Relaxed structures from a DFT study of N on Se's site in free-standing monolayer WSe2 (2H) under 4% biaxial tension

They can include metastable forms and reference structures, such as a clean host or a free molecule. Learned potentials proposed many of the starting structures, and made any amorphous part.

A slab (NSe71W36, charge -2, net moment 1 μB), relaxed in r2SCAN+rVV10:
108
Lattice="20.5869 0 0 -10.2934 17.8287 0 0 0 19" pbc="T T F"
Se -0.001 1.979 7.713
Se 3.408 1.998 8.011
Se 6.853 1.982 8.041
Se 13.734 1.982 8.04
Se 17.178 1.996 8.009
Se -1.717 4.923 8.011
Se 1.718 4.921 8.012
Se 5.15 4.954 8.032
Se 15.437 4.954 8.032
Se -3.428 7.914 8.039
Se 0.001 7.911 8.028
Se 3.429 7.913 8.04
Se -1.715 10.889 8.048
Se 1.716 10.889 8.048
Se -6.868 13.873 8.041
Se -3.436 13.868 8.049
Se 0 13.865 8.049
Se 3.436 13.868 8.049
Se 6.869 13.873 8.041
Se 10.294 13.863 8.032
Se -5.156 16.843 8.028
Se -1.719 16.84 8.049
Se 1.719 16.839 8.048
Se 5.156 16.842 8.027
Se -8.604 16.851 8.012
Se 8.604 16.85 8.011
Se 10.294 1.981 8.052
Se 8.578 4.95 8.053
Se 12.009 4.95 8.053
Se 6.861 7.924 8.053
Se 10.294 7.923 8.056
Se 13.727 7.924 8.053
Se -5.146 10.893 8.051
Se 5.147 10.893 8.051
Se 8.577 10.896 8.054
Se 12.011 10.896 8.054
W 3.407 0.015 9.625
W 17.18 0.014 9.624
W -0.001 0.196 9.566
W -1.547 2.872 9.565
W 1.544 2.871 9.567
W 5.129 2.981 9.643
W 15.459 2.98 9.643
W 0.001 5.911 9.625
W 3.431 5.922 9.644
W 17.158 5.922 9.644
W 8.596 14.869 9.644
W 11.992 14.869 9.644
W 6.845 0.003 9.657
W 10.294 0 9.665
W 13.742 0.002 9.656
W 8.569 2.966 9.666
W 12.019 2.966 9.666
W 6.856 5.938 9.664
W 10.294 5.94 9.671
W 13.732 5.938 9.664
W -5.137 8.908 9.666
W -1.711 8.896 9.656
W 1.712 8.896 9.657
W 5.138 8.908 9.666
W 8.577 8.914 9.671
W 12.011 8.914 9.671
W -6.86 11.895 9.666
W -3.431 11.883 9.665
W 0 11.881 9.664
W 3.432 11.883 9.665
W 6.861 11.895 9.666
W 10.294 11.894 9.664
W -5.159 14.87 9.657
W -1.718 14.858 9.664
W 1.718 14.858 9.664
W 5.16 14.87 9.656
N -0.002 1.981 10.52
Se 3.329 1.998 11.227
Se 17.259 1.996 11.227
Se -1.678 4.853 11.228
Se 1.679 4.853 11.228
Se -8.644 16.919 11.228
Se 8.643 16.919 11.228
Se 6.831 1.982 11.274
Se 10.294 1.979 11.281
Se 13.756 1.981 11.273
Se 5.13 4.941 11.272
Se 8.572 4.947 11.283
Se 12.016 4.947 11.283
Se 15.459 4.94 11.272
Se -3.416 7.895 11.275
Se 0 7.879 11.263
Se 3.417 7.895 11.275
Se 6.855 7.92 11.283
Se 10.294 7.923 11.287
Se 13.733 7.919 11.283
Se -5.145 10.894 11.282
Se -1.714 10.881 11.277
Se 1.714 10.881 11.277
Se 5.146 10.894 11.282
Se 8.577 10.903 11.283
Se 12.01 10.903 11.283
Se -6.879 13.893 11.274
Se -3.441 13.874 11.276
Se 0 13.865 11.28
Se 3.442 13.873 11.276
Se 6.879 13.893 11.274
Se 10.294 13.887 11.272
Se -1.727 16.842 11.276
Se 1.727 16.842 11.276
Se -5.183 16.859 11.264
Se 5.183 16.858 11.263

A slab (NSe71W36, charge +1), relaxed in rev-vdW-DF2:
108
Lattice="20.6193 0 0 -10.3097 17.8569 0 0 0 19" pbc="T T F"
Se 0 1.984 7.696
Se 3.428 1.985 8.002
Se 6.876 1.98 8.026
Se 10.31 1.985 8.03
Se 13.744 1.981 8.026
Se 17.192 1.985 8.002
Se -1.714 4.952 8.002
Se 1.715 4.952 8.002
Se 5.154 4.959 8.02
Se 8.592 4.96 8.032
Se 12.028 4.96 8.032
Se 15.465 4.96 8.02
Se -3.435 7.94 8.026
Se 0 7.95 8.008
Se 3.435 7.94 8.026
Se 6.873 7.937 8.032
Se 10.31 7.936 8.035
Se 13.746 7.937 8.032
Se -5.156 10.912 8.03
Se -1.719 10.917 8.026
Se 1.718 10.917 8.026
Se 5.156 10.912 8.03
Se 8.591 10.912 8.032
Se 12.028 10.912 8.032
Se -6.869 13.888 8.027
Se -3.433 13.886 8.026
Se 0 13.889 8.026
Se 3.433 13.886 8.026
Se 6.869 13.889 8.027
Se 10.31 13.89 8.021
Se -8.597 16.873 8.002
Se -5.143 16.858 8.008
Se -1.714 16.863 8.026
Se 1.714 16.863 8.026
Se 5.143 16.858 8.008
Se 8.597 16.872 8.002
W 3.436 0 9.63
W 17.182 0 9.629
W 0 0.169 9.573
W -1.572 2.891 9.573
W 1.572 2.892 9.572
W 5.138 2.969 9.643
W 15.482 2.97 9.643
W -3.422 5.94 9.643
W 3.422 5.94 9.643
W 0 5.952 9.629
W -8.595 14.899 9.644
W 8.595 14.899 9.644
W 10.31 0.001 9.664
W 8.59 2.975 9.665
W 12.03 2.975 9.665
W 6.864 5.947 9.663
W 13.755 5.947 9.663
W 10.31 5.951 9.669
W -5.153 8.928 9.665
W -1.713 8.927 9.656
W 1.712 8.927 9.656
W 5.153 8.928 9.665
W 8.59 8.929 9.669
W 12.029 8.929 9.669
W -6.873 11.907 9.665
W -3.438 11.904 9.664
W 0 11.906 9.663
W 3.437 11.904 9.664
W 6.873 11.907 9.665
W 10.31 11.915 9.664
W -5.154 14.886 9.657
W -1.717 14.88 9.663
W 1.717 14.88 9.663
W 5.154 14.887 9.656
W -3.441 17.853 9.657
W 3.441 17.853 9.656
N -0.001 1.984 10.437
Se 3.357 1.985 11.238
Se 17.262 1.984 11.239
Se -1.679 4.891 11.239
Se 1.679 4.891 11.238
Se -8.632 16.934 11.239
Se 8.631 16.934 11.239
Se 6.857 1.979 11.288
Se 10.31 1.983 11.301
Se 13.763 1.98 11.287
Se 5.135 4.949 11.284
Se 15.484 4.949 11.285
Se 8.586 4.958 11.301
Se 12.034 4.957 11.301
Se -3.424 7.924 11.287
Se 0 7.925 11.286
Se 3.424 7.924 11.287
Se 6.868 7.933 11.301
Se 10.31 7.936 11.304
Se 13.752 7.933 11.301
Se -5.154 10.913 11.301
Se -1.717 10.91 11.297
Se 1.717 10.91 11.297
Se 5.154 10.913 11.301
Se 8.592 10.919 11.301
Se 12.027 10.919 11.301
Se -6.878 13.906 11.288
Se -3.438 13.891 11.297
Se 0 13.889 11.3
Se 3.438 13.891 11.297
Se 6.878 13.906 11.288
Se 10.31 13.912 11.285
Se -5.165 16.871 11.287
Se -1.721 16.865 11.297
Se 1.721 16.865 11.297
Se 5.165 16.871 11.286

A slab (NSe71W36, net moment 1 μB), relaxed in rev-vdW-DF2:
108
Lattice="20.6193 0 0 -10.3097 17.8569 0 0 0 19" pbc="T T F"
Se 0 1.984 7.7
Se 3.422 1.991 7.996
Se 6.871 1.983 8.021
Se 10.31 1.985 8.027
Se 13.75 1.983 8.02
Se 17.198 1.99 7.994
Se -1.716 4.944 7.995
Se 1.717 4.944 7.996
Se 5.154 4.96 8.014
Se 8.591 4.959 8.029
Se 12.029 4.959 8.029
Se 15.465 4.96 8.013
Se -3.434 7.934 8.021
Se 0 7.94 8.005
Se 3.434 7.935 8.021
Se 6.872 7.937 8.029
Se 10.31 7.937 8.031
Se 13.748 7.937 8.029
Se -5.155 10.912 8.028
Se -1.719 10.913 8.025
Se 1.719 10.913 8.024
Se 5.156 10.912 8.027
Se 8.591 10.914 8.029
Se 12.029 10.914 8.029
Se -6.873 13.892 8.021
Se -3.436 13.888 8.025
Se 0 13.889 8.024
Se 3.436 13.888 8.024
Se 6.874 13.892 8.02
Se 10.31 13.889 8.014
Se -8.605 16.875 7.996
Se -5.152 16.863 8.005
Se -1.718 16.865 8.025
Se 1.717 16.865 8.024
Se 5.152 16.863 8.004
Se 8.605 16.874 7.995
W 3.427 0.006 9.625
W 17.192 0.005 9.624
W 0 0.176 9.568
W -1.567 2.888 9.567
W 1.565 2.888 9.569
W 5.138 2.977 9.64
W 15.484 2.976 9.64
W -3.427 5.936 9.64
W 0 5.941 9.624
W 3.428 5.937 9.64
W -8.601 14.897 9.641
W 8.601 14.896 9.64
W 6.863 -0.001 9.653
W 10.31 0.001 9.66
W 13.756 -0.001 9.652
W 8.587 2.973 9.661
W 12.034 2.973 9.661
W 6.865 5.948 9.66
W 13.754 5.948 9.659
W 10.31 5.951 9.665
W -5.149 8.926 9.662
W -1.712 8.921 9.653
W 1.713 8.921 9.653
W 5.15 8.926 9.661
W 8.591 8.929 9.665
W 12.029 8.929 9.665
W -6.873 11.911 9.662
W -3.437 11.904 9.661
W 0 11.904 9.66
W 3.438 11.904 9.66
W 6.873 11.911 9.661
W 10.31 11.914 9.66
W -5.158 14.89 9.653
W -1.718 14.881 9.66
W 1.719 14.881 9.659
W 5.159 14.89 9.652
N -0.001 1.984 10.475
Se 3.349 1.991 11.239
Se 17.271 1.99 11.239
Se -1.679 4.88 11.239
Se 1.68 4.881 11.239
Se -8.641 16.938 11.24
Se 8.64 16.938 11.239
Se 6.851 1.982 11.286
Se 10.31 1.984 11.296
Se 13.77 1.982 11.285
Se 5.136 4.949 11.284
Se 15.484 4.949 11.284
Se 8.586 4.957 11.297
Se 12.035 4.957 11.296
Se -3.423 7.917 11.286
Se 0 7.912 11.281
Se 3.424 7.918 11.286
Se 6.867 7.933 11.296
Se 10.31 7.936 11.3
Se 13.753 7.933 11.297
Se -5.154 10.913 11.297
Se -1.717 10.906 11.292
Se 1.717 10.906 11.291
Se 5.155 10.913 11.296
Se 8.592 10.92 11.296
Se 12.028 10.92 11.297
Se -6.883 13.91 11.286
Se -3.441 13.893 11.292
Se 0 13.889 11.295
Se 3.442 13.893 11.291
Se 6.883 13.91 11.286
Se 10.31 13.911 11.284
Se -5.176 16.877 11.282
Se -1.724 16.867 11.292
Se 1.725 16.867 11.291
Se 5.176 16.877 11.28

A slab (NSe71W36, charge -1), relaxed in rev-vdW-DF2:
108
Lattice="20.6193 0 0 -10.3097 17.8569 0 0 0 19" pbc="T T F"
Se -0.001 1.984 7.7
Se 3.413 2.001 7.994
Se 6.865 1.985 8.02
Se 10.31 1.984 8.03
Se 13.755 1.985 8.02
Se 17.206 1.999 7.993
Se -1.719 4.933 7.993
Se 1.722 4.931 7.994
Se 5.159 4.962 8.011
Se 8.592 4.958 8.032
Se 12.029 4.958 8.031
Se 15.463 4.961 8.011
Se -3.432 7.928 8.02
Se 0.001 7.927 8.007
Se 3.434 7.928 8.02
Se 6.872 7.938 8.032
Se 10.311 7.936 8.034
Se 13.75 7.937 8.032
Se -5.154 10.913 8.03
Se -1.718 10.909 8.028
Se 1.719 10.909 8.028
Se 5.155 10.913 8.03
Se 8.59 10.914 8.032
Se 12.031 10.914 8.032
Se -6.878 13.896 8.02
Se -3.439 13.891 8.028
Se 0 13.889 8.028
Se 3.44 13.89 8.028
Se 6.879 13.895 8.02
Se 10.31 13.886 8.011
Se -8.617 16.878 7.994
Se -5.163 16.87 8.008
Se -1.722 16.867 8.028
Se 1.722 16.866 8.028
Se 5.163 16.869 8.007
Se 8.617 16.877 7.994
W 3.414 0.014 9.623
W 17.205 0.012 9.623
W -0.001 0.192 9.568
W -1.554 2.881 9.567
W 1.551 2.88 9.569
W 5.138 2.986 9.641
W 15.483 2.984 9.641
W 0.001 5.927 9.623
W 3.437 5.933 9.641
W 17.185 5.932 9.641
W 8.608 14.891 9.641
W 12.012 14.892 9.641
W 6.857 0.003 9.654
W 10.31 0.001 9.662
W 13.762 0.002 9.654
W 8.584 2.97 9.662
W 12.036 2.971 9.662
W 6.867 5.949 9.66
W 13.754 5.948 9.66
W 10.311 5.95 9.666
W -5.145 8.924 9.662
W -1.711 8.914 9.654
W 1.713 8.914 9.654
W 5.147 8.925 9.662
W 8.591 8.929 9.666
W 12.031 8.929 9.666
W -6.871 11.914 9.662
W -3.437 11.904 9.662
W 0.001 11.903 9.661
W 3.438 11.904 9.662
W 6.873 11.914 9.662
W 10.31 11.912 9.66
W -5.164 14.894 9.654
W -1.72 14.882 9.661
W 1.72 14.882 9.661
W 5.165 14.893 9.654
N -0.002 1.984 10.523
Se 3.337 2.001 11.243
Se 17.283 1.999 11.244
Se -1.681 4.866 11.243
Se 1.683 4.866 11.243
Se -8.655 16.944 11.243
Se 8.655 16.943 11.243
Se 6.844 1.985 11.288
Se 10.31 1.983 11.296
Se 13.776 1.985 11.288
Se 15.483 4.95 11.286
Se 5.139 4.951 11.287
Se 8.586 4.955 11.296
Se 12.035 4.955 11.296
Se -3.421 7.91 11.288
Se 0.001 7.897 11.279
Se 3.423 7.91 11.288
Se 6.867 7.934 11.296
Se 10.311 7.936 11.3
Se 13.755 7.933 11.296
Se -5.153 10.913 11.296
Se -1.716 10.901 11.291
Se 1.717 10.901 11.291
Se 5.154 10.913 11.296
Se 8.591 10.921 11.296
Se 12.03 10.92 11.296
Se -6.888 13.914 11.288
Se -3.445 13.896 11.291
Se 0 13.889 11.295
Se 3.446 13.896 11.291
Se 6.889 13.914 11.288
Se 10.31 13.909 11.287
Se -5.189 16.885 11.279
Se -1.729 16.869 11.291
Se 1.729 16.869 11.291
Se 5.189 16.884 11.279
